Relaxed surfaces of NaSbSr3O6 (R-3c)

Miller indices refer to the conventional cell with roughly a = 9.9 Å, c = 11.7 Å. A slab's termination, or an adsorbate's site, needn't be the most stable one. Unless it was free, the lattice is the bulk crystal's, which may come from another functional.

A (11-20) slab (6 Na, 36 O, 6 Sb and 18 Sr atoms), relaxed in r2SCAN+rVV10:
66
Lattice="6.8134 0 0 -0.2949 9.5262 0 0 0 28.5658" pbc="T T F"
O 0.323 5.794 7.797
O 2.642 8.495 7.797
Sr 0.799 0.696 7.898
Sr 2.46 4.067 7.898
Sr 4.889 7.145 8.165
O 2.958 1.777 8.522
O 0.302 2.986 8.522
O 5.44 0.027 8.776
O 4.632 4.736 8.776
Na 5.036 2.382 9.302
Na 1.482 7.145 9.308
Sb 3.477 0.017 9.352
Sb 6.596 4.746 9.352
O 1.707 4.849 10.074
O 1.258 9.44 10.074
O 6.203 6.466 10.362
O 3.575 7.823 10.362
Sr 1.63 2.382 10.894
O 3.975 1.034 11.005
O 6.097 3.729 11.005
Sr 3.919 5.46 11.156
Sr 5.858 8.829 11.156
Sr 0.511 5.475 12.535
Sr 2.453 8.814 12.535
O 0.481 1.086 12.668
O 2.778 3.677 12.668
Sr 5.036 2.382 12.826
O 2.832 6.449 13.28
O 0.132 7.84 13.28
O 5.16 4.863 13.654
O 4.618 9.426 13.654
Sb 0 0 14.283
Na 1.63 2.382 14.298
Sb 3.259 4.763 14.283
Na 4.889 7.145 14.268
O 1.9 0.1 14.912
O 1.359 4.663 14.912
O 6.386 1.686 15.286
O 3.687 3.077 15.286
Sr 1.482 7.145 15.74
O 3.74 5.849 15.898
O 6.038 8.44 15.898
Sr 4.066 0.712 16.031
Sr 6.007 4.051 16.031
Sr 0.66 0.697 17.41
Sr 2.599 4.066 17.41
O 0.421 5.797 17.56
O 2.543 8.492 17.56
Sr 4.889 7.145 17.672
O 2.943 1.703 18.204
O 0.316 3.06 18.204
O 5.261 0.086 18.492
O 4.812 4.677 18.492
Sb -0.077 4.78 19.214
Sb 3.042 9.51 19.214
Na 5.036 2.382 19.258
Na 1.482 7.145 19.263
O 1.886 4.79 19.79
O 1.078 9.499 19.79
O 6.217 6.54 20.043
O 3.561 7.749 20.043
Sr 1.63 2.382 20.4
Sr 4.058 5.459 20.668
Sr 5.72 8.83 20.668
O 3.877 1.031 20.768
O 6.196 3.732 20.768

A (01-12) slab (6 Na, 36 O, 6 Sb and 18 Sr atoms), relaxed in r2SCAN+rVV10:
66
Lattice="6.8134 0 0 0 9.7393 0 0 0 29.6893" pbc="T T F"
Na 5.182 0.233 7.628
Sr 4.803 6.218 7.977
O 3.781 3.845 8.437
O 0.178 1.153 8.468
O 5.863 8.164 8.884
O 2.757 6.476 9.032
Sr 2.383 1.76 9.474
Sr 5.86 3.101 9.606
O 4.622 0.697 9.887
O 1.254 4.161 9.989
Sb 6.539 9.723 10.026
Sb 3.117 4.828 10.062
O 5.087 5.496 10.211
O 1.578 9.111 10.254
Sr 0.463 6.625 10.683
Sr 3.741 8.075 10.749
O 0.169 1.592 11.227
O 3.62 3.233 11.192
O 2.702 5.841 11.75
O 6.039 8.716 11.691
Sr 4.753 1.413 12.491
Sr 1.354 3.438 12.508
Na 4.76 4.904 12.456
Na 1.297 9.738 12.483
O 0.01 5.852 13.145
O 3.387 8.76 13.15
O 2.493 1.632 13.788
O 5.897 3.239 13.782
Sr 2.293 6.582 14.117
Sr 5.698 8.01 14.1
O 4.472 5.509 14.72
O 1.055 9.115 14.737
Sb 2.964 0 14.845
Sb 6.371 4.87 14.845
O 4.874 0.624 14.953
O 1.457 4.231 14.969
Sr 0.23 1.729 15.59
Sr 3.636 3.158 15.572
O 0.032 6.5 15.907
O 3.436 8.107 15.901
O 2.542 0.979 16.539
O 5.919 3.887 16.544
Na 4.631 0.001 17.207
Na 1.169 4.835 17.233
Sr 4.574 6.302 17.181
Sr 1.176 8.326 17.198
O 3.227 3.899 17.939
O 6.703 1.023 17.998
O 2.309 6.506 18.497
O 5.76 8.148 18.462
Sr 2.188 1.665 18.94
Sr 5.466 3.115 19.006
O 4.351 0.628 19.435
O 0.842 4.243 19.478
Sb 2.811 4.911 19.628
Sb 6.204 0.017 19.664
O 4.675 5.578 19.7
O 1.307 9.043 19.802
Sr 0.069 6.638 20.083
Sr 3.546 7.98 20.215
O 3.171 3.263 20.658
O 0.066 1.575 20.806
O 5.751 8.586 21.222
O 2.148 5.894 21.253
Sr 1.126 3.521 21.712
Na 0.747 9.506 22.061

A (10-11) slab (4 Na, 24 O, 4 Sb and 12 Sr atoms), relaxed in r2SCAN+rVV10 with the first 16 atoms held:
44
Lattice="6.8134 0 0 -0.1474 6.8118 0 0 0 28.2105" pbc="T T F"
Sb 6.371 6.51 11.798
O 5.888 4.6 12.17
O 1.457 6.128 12.314
Sr 4.741 2.396 12.492
O 2.481 3.443 13.302
Na 1.335 1.364 13.501
Sr 3.636 5.779 13.501
O 6.095 0.173 13.7
Sr 0.23 4.748 14.51
O 3.388 1.138 14.688
O 4.864 3.553 14.832
Sb 2.964 3.029 15.204
O 1.065 2.505 15.575
O 2.541 4.92 15.719
Sr 5.699 1.311 15.897
O 6.648 5.886 16.707
Sr 0.313 4.737 7.867
O 3.647 1.292 7.996
O 5.045 3.686 8.153
Sb 3.192 3.086 8.506
O 1.23 2.617 8.557
O 2.588 4.932 8.796
Sr 5.873 1.458 9.117
O -0.018 6.031 9.823
Sr 2.461 0.344 10.037
Na 4.699 4.883 10.115
O 3.52 2.771 10.393
O 4.646 0.087 11.192
Sr 1.34 3.782 11.228
O 0.204 1.595 11.343
Na 4.609 4.71 16.905
Sr 2.253 0.309 16.962
O 3.482 2.608 17.044
Sr 1.172 3.672 18.044
O 4.301 6.73 17.992
O 0.046 1.47 18.167
Sb 6.203 6.376 18.674
O 5.65 4.477 18.993
O 1.323 6.09 19.14
Sr 4.611 2.225 19.226
O 2.585 3.195 19.973
Sr 3.476 5.428 20.119
O 5.71 0.232 20.406
Na 1.058 1.459 20.395

A (10-10) slab (8 Na, 48 O, 8 Sb and 24 Sr atoms), relaxed in r2SCAN+rVV10:
88
Lattice="9.7393 0 0 0 11.543 0 0 0 26.444" pbc="T T F"
O 9.312 1.062 8.048
O 3.731 4.447 8.034
O 0.427 6.834 8.048
O 6.008 10.219 8.034
Na 5.016 2.729 8.538
Na 4.723 8.5 8.538
O 6.447 4.621 8.81
O 3.292 10.393 8.81
Sr 1.68 0.913 8.858
Sr 1.55 5.053 8.95
Sr 8.059 6.685 8.858
Sr 8.189 10.825 8.95
Sr 8.209 2.813 9.039
Sr 1.53 8.585 9.039
Sb 4.762 5.541 9.214
Sb 4.977 11.312 9.214
O 6.459 1.093 9.319
O 3.28 6.864 9.319
O 3.888 1.234 10.021
O 5.852 7.006 10.021
O 0.996 2.796 10.356
O 8.998 5.019 10.363
O 8.743 8.568 10.356
O 0.741 10.791 10.363
O 4.397 4.668 10.881
O 5.342 10.44 10.881
O 8.16 2.665 11.608
O 1.58 8.437 11.608
Sr 6.674 4.795 11.743
Sr 3.065 10.567 11.743
Na 0 0.961 11.795
Sb 0.034 3.844 11.771
Na 0 6.732 11.795
Sb 9.705 9.615 11.771
Sr 6.351 0.993 11.905
Sr 3.173 2.88 11.865
Sr 3.388 6.765 11.905
Sr 6.567 8.652 11.865
O 1.62 5.039 11.968
O 8.119 10.811 11.968
O 0.77 2.664 13.199
O 5.639 3.107 13.245
O 8.8 4.931 13.192
O 8.969 8.436 13.199
O 4.1 8.879 13.245
O 0.939 10.702 13.192
O 3.931 0.841 13.252
O 5.808 6.612 13.252
O 6.49 0.732 14.476
Sr 1.482 4.778 14.539
O 3.249 6.504 14.476
Sr 8.257 10.55 14.539
Sr 8.042 2.891 14.579
Na 4.869 4.811 14.649
Sr 1.697 8.663 14.579
Na 4.87 10.582 14.649
Sr 1.805 0.976 14.701
Sb 4.904 1.928 14.673
Sr 7.935 6.748 14.701
Sb 4.835 7.699 14.673
O 3.29 3.106 14.836
O 6.449 8.878 14.836
O 9.267 1.103 15.563
O 0.473 6.875 15.563
O 4.128 0.752 16.081
O 5.866 2.975 16.088
O 5.611 6.524 16.081
O 3.874 8.747 16.088
O 8.757 4.537 16.423
O 0.982 10.309 16.423
O 1.589 4.678 17.125
O 8.15 10.45 17.125
Sb 9.632 0.231 17.23
Sb 0.107 6.002 17.23
Sr 3.339 2.958 17.405
Sr 6.4 8.73 17.405
Sr 6.42 0.718 17.494
Sr 3.32 6.49 17.494
O 1.577 1.15 17.634
Sr 6.55 4.858 17.586
O 8.162 6.922 17.634
Sr 3.19 10.63 17.586
Na 0.147 3.043 17.906
Na 9.593 8.814 17.906
O 8.601 1.324 18.41
O 4.442 4.709 18.396
O 1.139 7.096 18.41
O 5.297 10.481 18.396
